Relaxed crystal structures

TlInTeO6 (P321), relaxed in r2SCAN:
{"group": "P321", "cell": {"a": 9.013, "c": 4.96}, "sites": [["Tl", "3e", 0.3746, 0, 0], ["In", "3f", 0.7101, 0, 0.5], ["Te", "1a", 0, 0, 0], ["Te", "2d", "1/3", "2/3", 0.5077], ["O", "6g", 0.1152, 0.913, 0.7802], ["O", "6g", 0.4032, 0.5347, 0.7262], ["O", "6g", 0.2361, 0.7749, 0.2905]]}

TlInO2(OH)2 (Pm), relaxed in r2SCAN:
{"group": "Pm", "cell": {"a": 5.418, "b": 3.365, "c": 4.674, "beta": 90.21}, "sites": [["In", "1a", 0, 0, 0.98], ["Tl", "1b", 0.4966, 0.5, 0.5319], ["O", "1a", 0.3535, 0, 0.2279], ["O", "1a", 0.6416, 0, 0.787], ["O", "1b", 0.8698, 0.5, 0.2606], ["O", "1b", 0.1252, 0.5, 0.7346], ["H", "1a", 0.4735, 0, 0.0612], ["H", "1b", 0.9752, 0.5, 0.4402]]}

BiMg2InO6 (R3), relaxed in r2SCAN:
{"group": "R3", "cell": {"a": 5.339, "c": 14.292}, "sites": [["Bi", "3a", 0, 0, 0.157], ["Mg", "3a", 0, 0, 0.3645], ["In", "3a", 0, 0, 0.6505], ["Mg", "3a", 0, 0, 0.8633], ["O", "9b", 0.3036, 0.0159, 0.2596], ["O", "9b", 0.6998, 0.005, 0.7613]]}

BiMgZnInO6 (R3), relaxed in r2SCAN:
{"group": "R3", "cell": {"a": 5.353, "c": 14.297}, "sites": [["Bi", "3a", 0, 0, 0.157], ["Zn", "3a", 0, 0, 0.3694], ["In", "3a", 0, 0, 0.6482], ["Mg", "3a", 0, 0, 0.8611], ["O", "9b", 0.3064, 0.0145, 0.256], ["O", "9b", 0.6994, 0.0019, 0.7586]]}

BiIn4Sb3O16 (P-1), relaxed in r2SCAN:
{"group": "P-1", "cell": {"a": 7.515, "b": 6.507, "c": 7.552, "alpha": 64.17, "beta": 78.71, "gamma": 64.57}, "sites": [["Bi", "1a", 0, 0, 0], ["Sb", "1h", 0.5, 0.5, 0.5], ["Sb", "1d", 0.5, 0, 0], ["Sb", "1g", 0, 0.5, 0.5], ["In", "1c", 0, 0.5, 0], ["In", "1f", 0.5, 0, 0.5], ["In", "1b", 0, 0, 0.5], ["In", "1e", 0.5, 0.5, 0], ["O", "2i", 0.1897, 0.6693, 0.9868], ["O", "2i", 0.6837, 0.1836, 0.4881], ["O", "2i", 0.5017, 0.8607, 0.8161], ["O", "2i", 0.0115, 0.3577, 0.3153], ["O", "2i", 0.0167, 0.1631, 0.6919], ["O", "2i", 0.507, 0.664, 0.202], ["O", "2i", 0.7935, 0.8659, 0.9844], ["O", "2i", 0.2985, 0.3769, 0.4866]]}

BiMgCdInO6 (R3), relaxed in r2SCAN:
{"group": "R3", "cell": {"a": 5.474, "c": 14.579}, "sites": [["Bi", "3a", 0, 0, 0.157], ["Cd", "3a", 0, 0, 0.3741], ["In", "3a", 0, 0, 0.6454], ["Mg", "3a", 0, 0, 0.8564], ["O", "9b", 0.3079, 0.0038, 0.2489], ["O", "9b", 0.6965, 0.9677, 0.7557]]}

TlPbBiMg3In2O12 (R3), relaxed in r2SCAN:
{"group": "R3", "cell": {"a": 5.436, "c": 28.825}, "sites": [["Bi", "3a", 0, 0, 0.077], ["Mg", "3a", 0, 0, 0.1817], ["In", "3a", 0, 0, 0.326], ["Mg", "3a", 0, 0, 0.4302], ["Pb", "3a", 0, 0, 0.5747], ["Mg", "3a", 0, 0, 0.6804], ["Tl", "3a", 0, 0, 0.8201], ["In", "3a", 0, 0, 0.9321], ["O", "9b", 0.6956, 0.9676, 0.1283], ["O", "9b", 0.7039, 0.9951, 0.631], ["O", "9b", 0.3023, 0.9946, 0.3802], ["O", "9b", 0.2951, 0.9833, 0.88]]}

TlInTeO6 (P321), relaxed in r2SCAN:
{"group": "P321", "cell": {"a": 9.049, "c": 4.9}, "sites": [["In", "3e", 0.3713, 0, 0], ["Tl", "3f", 0.7091, 0, 0.5], ["Te", "1a", 0, 0, 0], ["Te", "2d", "1/3", "2/3", 0.5107], ["O", "6g", 0.124, 0.9206, 0.7842], ["O", "6g", 0.4126, 0.5446, 0.7361], ["O", "6g", 0.2469, 0.7823, 0.2851]]}

BiMgZnInO6 (Pna21), relaxed in r2SCAN:
{"group": "Pna2_1", "cell": {"a": 5.443, "b": 9.155, "c": 9.936}, "sites": [["Mg", "4a", 0.6733, 0.8332, 0], ["In", "4a", 0.1788, 0.3523, 0.7769], ["Zn", "4a", 0.8158, 0.6548, 0.6998], ["Bi", "4a", 0.6679, 0.4794, 1.0025], ["O", "4a", 0.3378, 0.844, 0.8974], ["O", "4a", 0.0126, 0.4896, 0.6272], ["O", "4a", 0.48, 0.6688, 0.6357], ["O", "4a", 0.5309, 0.6702, 0.123], ["O", "4a", 0.8334, 0.331, 0.8724], ["O", "4a", 0.3427, 0.5077, 0.901]]}
